Relaxed surfaces of Tl2InGaTe4 (I-42m)

Miller indices refer to the conventional cell with roughly a = 8.5 Å, c = 7.0 Å. A slab's termination, or an adsorbate's site, needn't be the most stable one. Unless it was free, the lattice is the bulk crystal's, which may come from another functional.

A (110) slab (3 Ga, 3 In, 12 Te and 6 Tl atoms), relaxed in r2SCAN+rVV10:
24
Lattice="6.9624 0 0 -3.4002 6.0757 0 0 0 32.4187" pbc="T T F"
Tl 4.476 1.655 7.581
Te 0.866 1.348 8.098
In 1.718 3.029 10.169
Te 4.495 3.569 10.234
Te 0.944 5.732 10.173
Ga -3.377 6.065 10.196
Te 0.82 1.415 12.295
Tl 4.36 1.512 13.195
Tl -0.82 4.564 13.225
Te 2.599 4.442 14.115
Te 2.734 0.547 16.209
Te -0.869 2.677 16.209
Ga 1.768 3.027 16.209
In 3.539 6.068 16.209
Te 2.599 4.442 18.304
Tl 4.36 1.512 19.224
Tl -0.82 4.564 19.194
Te 0.82 1.415 20.124
In 1.718 3.029 22.25
Te 4.495 3.569 22.185
Te 0.944 5.732 22.246
Ga -3.377 6.065 22.223
Te 0.866 1.348 24.32
Tl 4.476 1.655 24.837

A (110) slab (3 Ga, 3 In, 12 Te and 6 Tl atoms), relaxed in r2SCAN+rVV10 with the first 11 atoms held:
24
Lattice="6.9624 0 0 -3.4002 6.0757 0 0 0 31.5091" pbc="T T F"
Te 0.83 1.416 12.297
Tl 4.372 1.519 13.206
Tl -0.81 4.557 13.206
Te 2.611 4.454 14.116
In 0 0 16.209
Te 2.757 0.563 16.209
Te -0.855 2.68 16.209
Ga 1.781 3.038 16.209
Te 2.611 4.454 18.303
Tl 4.372 1.519 19.212
Tl -0.81 4.557 19.212
Tl 4.466 1.708 7.477
Tl -0.691 4.732 7.477
Te 0.874 1.491 7.999
Ga 0.049 0.084 10.147
Te 4.594 3.653 10.078
Te 0.944 5.793 10.078
In 1.798 3.067 10.25
Te 0.829 1.413 19.917
Ga 3.541 6.04 22.02
In 1.755 2.994 22.121
Te 4.512 3.565 22.064
Te 0.907 5.679 22.064
Te 0.776 1.324 24.082

A (100) slab (3 Ga, 3 In, 12 Te and 6 Tl atoms), relaxed in r2SCAN+rVV10:
24
Lattice="7.043 0 0 0 8.4941 0 0 0 25.8549" pbc="T T F"
Te 1.901 1.484 7.2
Te 5.142 7.01 7.2
In 0 0 8.595
Ga 3.521 0 8.643
Tl 0 4.247 8.822
Tl 3.521 4.247 8.83
Te 5.182 1.476 10.16
Te 1.861 7.018 10.16
Te 1.64 2.77 11.44
Te 5.403 5.724 11.44
Tl 0 0 12.927
Tl 3.521 0 12.927
Ga 0 4.247 12.927
In 3.521 4.247 12.927
Te 5.403 2.77 14.414
Te 1.64 5.724 14.414
Te 1.861 1.476 15.695
Te 5.182 7.018 15.695
Tl 0 4.247 17.032
Tl 3.521 4.247 17.025
Ga 3.521 0 17.212
In 0 0 17.26
Te 5.142 1.484 18.655
Te 1.901 7.01 18.655

A (310) slab (4 Ga, 4 In, 16 Te and 8 Tl atoms), relaxed in r2SCAN+rVV10 with the first 10 atoms held:
32
Lattice="7.043 0 0 -3.5215 13.4303 0 0 0 26.2033" pbc="T T F"
Ga 0 0 11.759
In 3.521 0 11.759
Te 1.88 6.308 12.572
Te 1.642 1.873 12.695
Tl 0 9.401 13.102
Tl 3.521 9.401 13.102
Te 5.163 3.5 13.508
Te 1.88 12.494 13.631
In 0 5.372 14.445
Ga 3.521 5.372 14.445
Te -1.666 8.958 7.064
Te 1.591 6.104 7.968
Tl -0.168 11.784 7.975
Tl 3.35 11.854 8.018
Ga -0.038 7.937 8.883
In 3.49 7.916 8.877
Te 5.414 0.889 9.83
Te 1.622 9.825 9.889
Tl 3.57 4.129 10.645
Tl 0.073 4.204 10.606
Te -1.883 11.556 10.75
Te -1.676 7.123 10.811
Te -1.685 11.72 15.057
Te -1.884 7.237 15.306
Tl 3.41 1.291 15.671
Tl -0.069 1.055 15.824
Te 1.637 8.904 15.998
Te 1.89 4.416 16.254
Ga -0.001 10.77 16.984
In 3.525 10.697 17.086
Te 1.643 12.646 17.9
Te -1.576 9.927 18.836

A (321) slab (5 Ga, 5 In, 20 Te and 10 Tl atoms), relaxed in r2SCAN+rVV10 with the first 16 atoms held:
40
Lattice="6.9624 0 0 1.9431 16.3336 0 0 0 24.9963" pbc="T T F"
Te 8.1 15.624 10.578
Tl 4.372 6.934 10.785
In 5.343 15.101 10.785
Te 6.012 3.679 11.094
Te 7.793 7.173 11.668
Tl 2.591 4.109 11.902
Ga 3.562 12.276 11.902
Te 7.888 11.944 12.033
Te 4.538 9.974 12.812
Tl 0.81 1.284 13.019
In 1.781 9.451 13.019
Te 4.393 14.363 13.328
Te 4.231 1.523 13.902
Ga 6.962 6.626 14.136
Tl 7.934 14.793 14.136
Te 4.326 6.294 14.267
Te 5.881 2.108 7.185
Te 6.092 6.882 7.608
Tl 2.794 15.883 7.654
Ga 1.612 7.228 8.198
Te 2.738 4.916 8.344
In 6.948 4.337 8.49
Te 2.72 9.411 8.71
Tl 8.172 12.476 8.744
Te 4.43 12.799 9.451
Ga 5.172 1.618 9.649
Tl 6.274 9.635 9.689
Te 2.537 1.253 9.833
Te 0.976 4.337 15.021
In 5.195 3.761 15.291
Tl 6.115 12.01 15.275
Te 7.764 8.724 15.56
Tl 4.103 9.21 16.163
Te 2.488 12.137 16.28
Ga 3.384 1.039 16.404
Te 0.758 0.705 16.521
In 3.707 14.483 16.686
Te 6.342 15.062 17.249
Tl 2.668 5.864 17.268
Te 4.273 3.085 17.815
